Relaxed surfaces of BaSc2Te4 (Cmcm)

Miller indices refer to the conventional cell with roughly a = 4.3 Å, b = 14.3 Å, c = 14.6 Å. A slab's termination, or an adsorbate's site, needn't be the most stable one. Unless it was free, the lattice is the bulk crystal's, which may come from another functional.

A (130) slab (8 Ba, 16 Sc and 32 Te atoms), relaxed in r2SCAN with the first 26 atoms held:
56
Lattice="9.6194 0 0 0 14.783 0 0 0 27.5174" pbc="T T F"
Te 4.471 3.696 11.273
Te 7.944 1.59 11.519
Te 7.944 5.801 11.519
Sc 5.093 0.971 11.848
Sc 5.093 6.42 11.848
Te 2.224 0 12.16
Te 2.224 7.392 12.16
Sc 8.974 8.363 12.472
Sc 8.974 13.812 12.472
Te 6.123 8.982 12.801
Te 6.123 13.193 12.801
Te 9.595 11.087 13.047
Ba 3.373 11.087 13.224
Ba 7.735 3.696 14.294
Te 1.513 3.696 14.47
Te 4.986 1.59 14.716
Te 4.986 5.801 14.716
Sc 2.134 0.971 15.045
Sc 2.134 6.42 15.045
Te 8.885 0 15.357
Te 8.885 7.392 15.357
Sc 6.015 8.363 15.669
Sc 6.015 13.812 15.669
Te 3.164 8.982 15.998
Te 3.164 13.193 15.998
Te 6.637 11.087 16.244
Te 7.525 3.696 7.806
Ba 4.133 3.696 7.955
Te 1.275 1.455 8.146
Te 1.275 5.936 8.146
Sc 8.059 1.059 8.803
Sc 8.059 6.333 8.803
Te 5.131 0.101 9.018
Te 5.131 7.29 9.018
Sc 2.3 8.25 9.462
Sc 2.3 13.924 9.462
Te 9.088 8.967 9.567
Te 3.018 11.087 9.569
Te 9.088 13.207 9.567
Ba 6.42 11.087 9.946
Ba 1.076 3.696 10.939
Ba 0.412 11.087 16.578
Ba 4.688 3.696 17.572
Te 8.091 3.696 17.949
Te 2.02 1.576 17.95
Te 2.02 5.816 17.95
Sc 8.808 0.859 18.055
Sc 8.808 6.533 18.055
Te 5.977 7.493 18.499
Te 5.977 14.682 18.499
Sc 3.049 8.45 18.715
Sc 3.049 13.724 18.715
Te 0.214 8.847 19.372
Te 0.214 13.328 19.372
Ba 6.975 11.087 19.562
Te 3.583 11.087 19.711

A (131) slab (8 Ba, 16 Sc and 32 Te atoms), relaxed in r2SCAN with the first 17 atoms held:
56
Lattice="9.6194 0 0 2.9583 15.1247 0 0 0 27.9889" pbc="T T F"
Te 4.986 3.441 11.915
Sc 2.134 3.976 12.367
Te 8.885 4.86 12.877
Sc 6.015 5.743 13.387
Te 3.164 6.279 13.84
Te 4.986 13.774 14.149
Ba 4.777 0.796 14.181
Sc 11.754 13.099 14.34
Te 8.174 0.759 14.354
Te 8.885 12.084 14.439
Te 6.637 8.284 14.525
Sc 6.015 11.069 14.539
Ba 10.034 8.247 14.698
Te 3.164 10.394 14.73
Te 2.027 2.765 15.039
Sc 8.795 3.301 15.492
Te 5.926 4.184 16.002
Te 7.986 0.006 7.771
Te 4.562 2.21 7.789
Ba 1.182 2.18 8.01
Te 3.083 9.945 7.987
Te 5.235 13.629 8.288
Ba 6.347 10.02 8.4
Te 9.154 11.862 8.386
Sc 8.137 14.592 8.354
Te 7.909 4.281 8.602
Sc 12.035 12.568 8.56
Sc 5.076 4.514 9.351
Te 2.147 5.411 9.778
Sc 8.967 6.192 10.402
Te 6.101 6.979 10.564
Ba 7.786 1.562 10.959
Te 9.543 8.893 11.219
Sc 5.155 13.795 11.209
Te 8.033 14.479 11.151
Te 1.531 1.432 11.253
Ba 3.31 8.915 11.318
Sc 8.991 11.704 11.296
Te 11.858 12.706 11.406
Te 6.142 11.068 11.593
Sc 3.039 5.124 16.583
Te 9.762 5.682 16.918
Sc 8.833 12.354 17.251
Te 11.648 13.089 17.312
Ba 1.828 0.027 17.392
Sc 3.029 10.361 17.485
Te 5.982 11.374 17.486
Te 5.186 0.039 17.766
Te 3.562 7.604 17.887
Te 8.614 1.834 18.023
Ba 6.944 7.661 17.959
Te 9.833 9.803 18.011
Sc 5.882 2.795 18.475
Te 2.988 3.428 19.013
Sc 9.733 4.057 19.146
Te 7.212 4.743 20.162

A (110) slab (6 Ba, 12 Sc and 24 Te atoms), relaxed in r2SCAN with the first 14 atoms held:
42
Lattice="7.3884 0 0 0 14.783 0 0 0 27.669" pbc="T T F"
Te 7.105 3.696 12.062
Sc 0.526 0.971 12.312
Sc 0.526 6.42 12.312
Te 1.867 8.982 12.725
Te 1.867 13.193 12.725
Ba 3.967 3.696 13.373
Te 5.463 0 13.834
Te 5.463 7.392 13.834
Ba 6.959 11.087 14.296
Te 1.67 1.59 14.944
Te 1.67 5.801 14.944
Sc 3.011 8.363 15.357
Sc 3.011 13.812 15.357
Te 3.82 11.087 15.607
Te 1.471 3.696 7.536
Te 3.104 8.687 8.375
Te 3.104 13.488 8.375
Sc 1.655 1.042 8.654
Sc 1.655 6.35 8.654
Ba 5.528 3.696 9.097
Te 6.65 0.226 9.75
Te 6.65 7.166 9.75
Ba 1.108 11.087 9.917
Te 3.063 1.693 10.903
Te 3.063 5.699 10.903
Sc 4.226 8.372 11.063
Sc 4.226 13.803 11.063
Te 5.207 11.087 11.155
Te 5.718 3.696 16.514
Sc 6.699 0.98 16.606
Sc 6.699 6.412 16.606
Te 0.474 9.084 16.766
Te 0.474 13.09 16.766
Ba 2.429 3.696 17.752
Te 4.275 7.617 17.919
Te 4.275 14.557 17.919
Ba 5.397 11.087 18.572
Sc 1.881 8.433 19.015
Sc 1.881 13.741 19.015
Te 0.433 1.296 19.294
Te 0.433 6.096 19.294
Te 2.066 11.087 20.133

A (001) slab (2 Ba, 4 Sc and 8 Te atoms), relaxed in r2SCAN with the first 5 atoms held:
14
Lattice="4.3556 0 0 2.1778 7.0602 0 0 0 28.4777" pbc="T T F"
Te 4.356 1.047 13.186
Ba 4.356 5.494 13.186
Te 2.178 3.763 15.292
Sc 4.356 1.894 15.911
Te 2.178 0 16.882
Te 4.356 3.37 7.851
Sc 2.178 4.956 8.845
Te 4.356 6.979 9.566
Sc 4.356 1.827 10.391
Te 2.178 3.616 11.249
Sc 2.178 5.172 17.933
Te 4.356 3.279 18.486
Ba 2.178 1.285 20.197
Te 2.178 5.888 20.633

A (130) slab (6 Ba, 12 Sc and 24 Te atoms), relaxed in r2SCAN:
42
Lattice="9.6194 0 0 0 14.783 0 0 0 24.3205" pbc="T T F"
Te 7.493 3.696 7.836
Ba 4.115 3.696 8.075
Te 1.262 1.554 8.303
Te 1.262 5.837 8.303
Sc 8.052 1.159 8.99
Sc 8.052 6.233 8.99
Te 5.136 0.165 9.067
Te 5.136 7.227 9.067
Sc 2.3 8.213 9.453
Te 9.07 8.912 9.5
Te 2.983 11.087 9.481
Te 9.07 13.263 9.5
Sc 2.3 13.962 9.453
Ba 6.397 11.087 9.677
Ba 1.121 3.696 11.206
Te 4.465 3.696 11.415
Te 7.965 1.702 11.75
Te 7.965 5.689 11.75
Sc 5.134 0.992 11.916
Sc 5.134 6.4 11.916
Te 2.224 0 12.16
Te 2.224 7.392 12.16
Sc 8.933 8.383 12.405
Sc 8.933 13.791 12.405
Te 6.102 9.094 12.571
Te 6.102 13.081 12.571
Te 9.602 11.087 12.905
Ba 3.326 11.087 13.114
Ba 7.67 3.696 14.644
Te 4.996 1.521 14.82
Te 1.464 3.696 14.839
Te 4.996 5.871 14.82
Sc 2.147 0.821 14.868
Sc 2.147 6.57 14.868
Te 8.93 7.556 15.254
Sc 6.015 8.55 15.33
Sc 6.015 13.624 15.33
Te 8.93 14.618 15.254
Te 3.185 8.946 16.018
Te 3.185 13.229 16.018
Ba 0.332 11.087 16.245
Te 6.574 11.087 16.485

A (130) slab with CO added as an adsorbate (6 Ba, 1 C, 1 O, 12 Sc and 24 Te atoms), relaxed in r2SCAN with the first 26 atoms held:
44
Lattice="9.6194 0 0 0 14.783 0 0 0 24.3205" pbc="T T F"
Te 7.493 3.696 6.586
Ba 4.115 3.696 6.825
Te 1.262 1.554 7.053
Te 1.262 5.837 7.053
Sc 8.052 1.159 7.74
Sc 8.052 6.233 7.74
Te 5.136 0.165 7.817
Te 5.136 7.227 7.817
Sc 2.3 8.213 8.203
Te 2.983 11.087 8.231
Sc 2.3 13.962 8.203
Te 9.07 8.912 8.25
Te 9.07 13.263 8.25
Ba 6.397 11.087 8.427
Ba 1.121 3.696 9.956
Te 4.465 3.696 10.165
Te 7.965 1.702 10.5
Te 7.965 5.689 10.5
Sc 5.134 0.992 10.666
Sc 5.134 6.4 10.666
Te 2.224 0 10.91
Te 2.224 7.392 10.91
Sc 8.933 8.383 11.155
Sc 8.933 13.791 11.155
Te 6.102 9.094 11.321
Te 6.102 13.081 11.321
Te 9.606 11.084 11.665
Ba 3.331 11.099 11.86
Ba 7.664 3.699 13.387
Sc 2.138 0.831 13.615
Te 4.981 1.533 13.572
Te 1.459 3.702 13.591
Te 4.992 5.869 13.571
Sc 2.146 6.573 13.615
Te 8.928 7.55 14.004
Te 8.952 14.617 14.003
Sc 6.01 8.545 14.078
Sc 6.005 13.613 14.124
Te 3.188 8.947 14.77
Te 3.174 13.236 14.798
Ba 0.336 11.063 15.001
Te 6.582 11.063 15.272
C 6.007 14.415 16.313
O 5.98 0.02 17.375

A (130) slab with CO added as an adsorbate (6 Ba, 1 C, 1 O, 12 Sc and 24 Te atoms), relaxed in r2SCAN with the first 26 atoms held:
44
Lattice="9.6194 0 0 0 14.783 0 0 0 24.3205" pbc="T T F"
Te 7.493 3.696 6.586
Ba 4.115 3.696 6.825
Te 1.262 1.554 7.053
Te 1.262 5.837 7.053
Sc 8.052 1.159 7.74
Sc 8.052 6.233 7.74
Te 5.136 0.165 7.817
Te 5.136 7.227 7.817
Sc 2.3 8.213 8.203
Te 2.983 11.087 8.231
Sc 2.3 13.962 8.203
Te 9.07 8.912 8.25
Te 9.07 13.263 8.25
Ba 6.397 11.087 8.427
Ba 1.121 3.696 9.956
Te 4.465 3.696 10.165
Te 7.965 1.702 10.5
Te 7.965 5.689 10.5
Sc 5.134 0.992 10.666
Sc 5.134 6.4 10.666
Te 2.224 0 10.91
Te 2.224 7.392 10.91
Sc 8.933 8.383 11.155
Sc 8.933 13.791 11.155
Te 6.102 9.094 11.321
Te 6.102 13.081 11.321
Te 9.601 11.087 11.66
Ba 3.321 11.087 11.866
Ba 7.664 3.696 13.392
Sc 2.142 0.828 13.614
Te 4.993 1.517 13.571
Te 1.461 3.696 13.592
Te 4.993 5.874 13.571
Sc 2.142 6.565 13.615
Te 8.93 7.547 14.003
Te 8.93 14.628 14.003
Sc 6.024 8.553 14.077
Sc 6.024 13.622 14.077
Te 3.194 8.939 14.767
Te 3.194 13.236 14.766
Ba 0.335 11.087 15.034
Te 6.563 11.088 15.246
C 2.26 11.097 17.49
O 3.084 11.101 18.257
